Relaxed crystal structures

CuRhSnS4 (Imma), relaxed in HSE06:
{"group": "Imma", "cell": {"a": 7.17, "b": 7.224, "c": 10.107}, "sites": [["Cu", "4e", 0, 0.25, 0.6309], ["Rh", "4c", 0.25, 0.25, 0.25], ["Sn", "4a", 0, 0, 0], ["S", "8h", 0, 0.0302, 0.2481], ["S", "8i", 0.2513, 0.25, 0.4848]]}

Ag2HgSnSeS3 (P1), relaxed in HSE06:
{"group": "P1", "cell": {"a": 5.941, "b": 6.003, "c": 7.143, "alpha": 65.34, "beta": 65.47, "gamma": 89.68}, "sites": [["Ag", "1a", 0, 0, 0], ["Ag", "1a", 0.7344, 0.2646, 0.5306], ["Hg", "1a", 0.2585, 0.757, 0.512], ["Sn", "1a", 0.5089, 0.5127, 0.0107], ["Se", "1a", 0.1329, 0.1492, 0.2553], ["S", "1a", 0.6228, 0.6264, 0.2519], ["S", "1a", 0.3918, 0.8646, 0.7689], ["S", "1a", 0.8656, 0.3963, 0.7727]]}

Ag2BeSnS4 (I-42m), relaxed in HSE06:
{"group": "I-42m", "cell": {"a": 5.252, "c": 12.3}, "sites": [["Ag", "4d", 0, 0.5, 0.25], ["Be", "2a", 0, 0, 0], ["Sn", "2b", 0, 0, 0.5], ["S", "8i", 0.2264, 0.2264, 0.1068]]}

Ag2BeSnS4 (I-4), relaxed in HSE06:
{"group": "I-4", "cell": {"a": 5.738, "c": 10.345}, "sites": [["Ag", "2a", 0, 0, 0], ["Ag", "2c", 0, 0.5, 0.25], ["Be", "2d", 0, 0.5, 0.75], ["Sn", "2b", 0, 0, 0.5], ["S", "8g", 0.2947, 0.2282, 0.1364]]}

Ga4SnSb2Te (I-4), relaxed in HSE06:
{"group": "I-4", "cell": {"a": 6.198, "c": 12.294}, "sites": [["Sb", "2a", 0, 0, 0], ["Sb", "2c", 0, 0.5, 0.25], ["Sn", "2d", 0, 0.5, 0.75], ["Te", "2b", 0, 0, 0.5], ["Ga", "8g", 0.2462, 0.2404, 0.1311]]}
